Relaxed structures from a DFT study of these cases:
- Re (P63/mmc)
- pseudomorphic Re on Cu(111)

They can include metastable forms and reference structures, such as a clean host or a free molecule. Learned potentials proposed many of the starting structures, and made any amorphous part.

Whole layers (Cu8Re), relaxed in r2SCAN+rVV10 with the first 2 atoms held:
9
Lattice="2.5177 0 0 1.2589 2.1804 0 0 0 36.4" pbc="T T F"
Cu 1.259 0.727 2
Cu 2.518 1.454 4.056
Cu 0.002 0 6.107
Cu 1.262 0.727 8.166
Cu 2.523 1.454 10.223
Cu 0.007 0 12.283
Cu 1.267 0.727 14.342
Cu 2.527 1.454 16.414
Re 0.009 0 18.634

Whole layers (Cu8Re), relaxed in r2SCAN+rVV10 with the first 2 atoms held:
9
Lattice="2.5177 0 0 1.2589 2.1804 0 0 0 36.4" pbc="T T F"
Cu 1.259 0.727 2
Cu 2.518 1.454 4.056
Cu 1.261 2.179 6.107
Cu 1.263 0.724 8.167
Cu 2.524 1.45 10.224
Cu 1.267 2.176 12.284
Cu 1.269 0.721 14.343
Cu 2.53 1.447 16.416
Re 1.271 0.72 18.638

Whole layers (Cu8Re), relaxed in PBEsol with the first 2 atoms held:
9
Lattice="2.52 0 0 1.26 2.1824 0 0 0 36.4328" pbc="T T F"
Cu 1.26 0.728 2.002
Cu 2.52 1.455 4.059
Cu 2.519 0.001 6.112
Cu 1.258 0.729 8.173
Cu 2.517 1.456 10.232
Cu 2.516 0.002 12.294
Cu 1.255 0.73 14.355
Cu 2.514 1.458 16.431
Re 1.255 0.73 18.647

Whole layers (Cu8Re), relaxed in rev-vdW-DF2 with the first 2 atoms held:
9
Lattice="2.5511 0 0 1.2755 2.2093 0 0 0 36.8827" pbc="T T F"
Cu 1.276 0.736 2.027
Cu 2.551 1.473 4.109
Cu 2.55 0.001 6.188
Cu 1.274 0.738 8.274
Cu 2.548 1.474 10.359
Cu 2.547 0.002 12.447
Cu 1.271 0.739 14.535
Cu 2.547 1.475 16.635
Re 1.272 0.739 18.866

Whole layers (Cu8Re), relaxed in RPBE with the first 2 atoms held:
9
Lattice="2.5973 0 0 1.2986 2.2493 0 0 0 37.5502" pbc="T T F"
Cu 1.299 0.75 2.063
Cu 2.597 1.5 4.184
Cu 0 0 6.298
Cu 1.299 0.749 8.421
Cu 2.598 1.499 10.543
Cu 1.299 2.249 12.668
Cu 1.3 0.749 14.792
Cu 2.598 1.499 16.933
Re 1.299 0.749 19.176

Whole layers (Cu8Re2), relaxed in r2SCAN+rVV10 with the first 2 atoms held:
10
Lattice="2.5177 0 0 1.2589 2.1804 0 0 0 36.4" pbc="T T F"
Cu 1.259 0.727 2
Cu 2.518 1.454 4.056
Cu 2.515 0.002 6.107
Cu 1.254 0.731 8.166
Cu 2.51 1.459 10.222
Cu 2.508 0.007 12.281
Cu 1.247 0.736 14.343
Cu 2.504 1.464 16.403
Re 1.244 0.738 18.691
Re 2.503 1.465 20.963

Whole layers (Cu8Re2), relaxed in r2SCAN+rVV10 with the first 2 atoms held:
10
Lattice="2.5177 0 0 1.2589 2.1804 0 0 0 36.4" pbc="T T F"
Cu 1.259 0.727 2
Cu 2.518 1.454 4.056
Cu 1.26 2.18 6.108
Cu 1.261 0.726 8.166
Cu 2.52 1.452 10.221
Cu 1.261 2.179 12.282
Cu 1.261 0.725 14.341
Cu 2.52 1.452 16.411
Re 1.261 0.725 18.697
Re 1.261 2.179 20.958

Whole layers (Cu8Re2), relaxed in PBEsol with the first 2 atoms held:
10
Lattice="2.52 0 0 1.26 2.1824 0 0 0 36.4328" pbc="T T F"
Cu 1.26 0.728 2.002
Cu 2.52 1.455 4.059
Cu 2.52 0 6.112
Cu 1.259 0.728 8.172
Cu 2.519 1.455 10.228
Cu 2.519 0 12.291
Cu 1.26 0.727 14.352
Cu 2.52 1.454 16.426
Re 1.26 0.727 18.706
Re 1.26 2.182 20.951

Whole layers (Cu8Re2), relaxed in rev-vdW-DF2 with the first 2 atoms held:
10
Lattice="2.5511 0 0 1.2755 2.2093 0 0 0 36.8827" pbc="T T F"
Cu 1.276 0.736 2.026
Cu 2.551 1.473 4.109
Cu 2.55 0 6.188
Cu 1.274 0.736 8.274
Cu 2.548 1.473 10.356
Cu 2.547 0.001 12.445
Cu 1.27 0.738 14.532
Cu 2.545 1.475 16.631
Re 1.268 0.739 18.931
Re 2.543 0.003 21.171

Whole layers (Cu8Re2), relaxed in RPBE with the first 2 atoms held:
10
Lattice="2.5973 0 0 1.2986 2.2493 0 0 0 37.5502" pbc="T T F"
Cu 1.299 0.75 2.063
Cu 2.597 1.5 4.184
Cu 2.596 0 6.298
Cu 1.297 0.75 8.421
Cu 2.595 1.5 10.54
Cu 2.594 0.001 12.667
Cu 1.295 0.75 14.791
Cu 2.593 1.5 16.928
Re 1.294 0.751 19.253
Re 2.592 0.001 21.483

Whole layers (Cu8Re3), relaxed in r2SCAN+rVV10 with the first 2 atoms held:
11
Lattice="2.5177 0 0 1.2589 2.1804 0 0 0 36.4" pbc="T T F"
Cu 1.259 0.727 2
Cu 2.518 1.454 4.056
Cu 2.518 0.001 6.106
Cu 1.259 0.729 8.165
Cu 2.517 1.456 10.221
Cu 2.517 0.004 12.28
Cu 1.258 0.732 14.339
Cu 2.516 1.46 16.399
Re 1.258 0.732 18.665
Re 2.517 0.004 21.024
Re 1.258 0.731 23.308

Whole layers (Cu8Re3), relaxed in r2SCAN+rVV10 with the first 2 atoms held:
11
Lattice="2.5177 0 0 1.2589 2.1804 0 0 0 36.4" pbc="T T F"
Cu 1.259 0.727 2
Cu 2.518 1.454 4.056
Cu 2.516 0.001 6.106
Cu 1.254 0.728 8.165
Cu 2.511 1.456 10.222
Cu 2.508 0.003 12.281
Cu 1.247 0.73 14.337
Cu 2.504 1.458 16.4
Re 1.245 0.731 18.661
Re 2.504 0.004 21.043
Re 2.504 1.458 23.328

Whole layers (Cu8Re3), relaxed in PBEsol with the first 2 atoms held:
11
Lattice="2.52 0 0 1.26 2.1824 0 0 0 36.4328" pbc="T T F"
Cu 1.26 0.728 2.002
Cu 2.52 1.455 4.059
Cu 1.257 2.178 6.111
Cu 1.255 0.718 8.171
Cu 2.513 1.442 10.229
Cu 1.252 2.166 12.291
Cu 1.252 0.71 14.352
Cu 2.512 1.436 16.416
Re 1.253 0.709 18.679
Re 1.253 2.163 21.026
Re 1.253 0.708 23.301

Whole layers (Cu8Re3), relaxed in rev-vdW-DF2 with the first 2 atoms held:
11
Lattice="2.5511 0 0 1.2755 2.2093 0 0 0 36.8827" pbc="T T F"
Cu 1.276 0.736 2.026
Cu 2.551 1.473 4.109
Cu 2.548 0.001 6.187
Cu 1.269 0.738 8.272
Cu 2.542 1.475 10.357
Cu 2.541 0.002 12.444
Cu 1.264 0.738 14.531
Cu 2.54 1.473 16.618
Re 1.265 0.736 18.899
Re 3.816 2.208 21.249
Re 1.265 0.735 23.522

Whole layers (Cu8Re3), relaxed in RPBE with the first 2 atoms held:
11
Lattice="2.5973 0 0 1.2986 2.2493 0 0 0 37.5502" pbc="T T F"
Cu 1.299 0.75 2.063
Cu 2.597 1.5 4.184
Cu 2.597 0.002 6.298
Cu 1.298 0.753 8.421
Cu 2.595 1.504 10.542
Cu 2.595 0.007 12.668
Cu 1.295 0.759 14.793
Cu 2.593 1.511 16.918
Re 1.294 0.763 19.216
Re 2.593 0.013 21.57
Re 1.294 0.763 23.83

Whole layers (Cu8Re), relaxed in r2SCAN+rVV10 with the first 2 atoms held:
9
Lattice="2.5177 0 0 1.2589 2.1804 0 0 0 36.4" pbc="T T F"
Cu 1.259 0.727 2
Cu 2.518 1.454 4.056
Cu 2.518 0.001 6.106
Cu 1.259 0.729 8.163
Cu 2.518 1.457 10.218
Cu 2.518 0.004 12.281
Cu 1.26 0.732 14.333
Re 2.518 1.459 16.581
Cu 2.519 0.005 18.823

Whole layers (Cu8Re), relaxed in r2SCAN+rVV10 with the first 2 atoms held:
9
Lattice="2.5177 0 0 1.2589 2.1804 0 0 0 36.4" pbc="T T F"
Cu 1.259 0.727 2
Cu 2.518 1.454 4.056
Cu 1.259 2.18 6.106
Cu 1.26 0.726 8.163
Cu 2.519 1.453 10.219
Cu 1.261 2.179 12.282
Cu 1.261 0.725 14.339
Re 2.52 1.452 16.584
Cu 1.262 0.725 18.824

Whole layers (Cu8Re), relaxed in PBEsol with the first 2 atoms held:
9
Lattice="2.52 0 0 1.26 2.1824 0 0 0 36.4328" pbc="T T F"
Cu 1.26 0.728 2.002
Cu 2.52 1.455 4.059
Cu 1.26 2.181 6.111
Cu 1.26 0.724 8.169
Cu 2.52 1.45 10.226
Cu 1.26 2.176 12.291
Cu 1.259 0.719 14.348
Re 2.519 1.444 16.589
Cu 1.259 2.171 18.825

Whole layers (Cu8Re), relaxed in rev-vdW-DF2 with the first 2 atoms held:
9
Lattice="2.5511 0 0 1.2755 2.2093 0 0 0 36.8827" pbc="T T F"
Cu 1.276 0.736 2.027
Cu 2.551 1.473 4.109
Cu 2.551 0.002 6.186
Cu 1.276 0.74 8.271
Cu 2.552 1.478 10.354
Cu 2.552 0.007 12.445
Cu 1.277 0.745 14.524
Re 2.553 1.483 16.782
Cu 2.553 0.01 19.04

Whole layers (Cu8Re), relaxed in RPBE with the first 2 atoms held:
9
Lattice="2.5973 0 0 1.2986 2.2493 0 0 0 37.5502" pbc="T T F"
Cu 1.299 0.75 2.063
Cu 2.597 1.5 4.184
Cu 2.598 0.002 6.297
Cu 1.299 0.753 8.419
Cu 2.598 1.505 10.541
Cu 2.599 0.007 12.671
Cu 1.3 0.758 14.787
Re 2.599 1.51 17.06
Cu 2.599 0.011 19.327
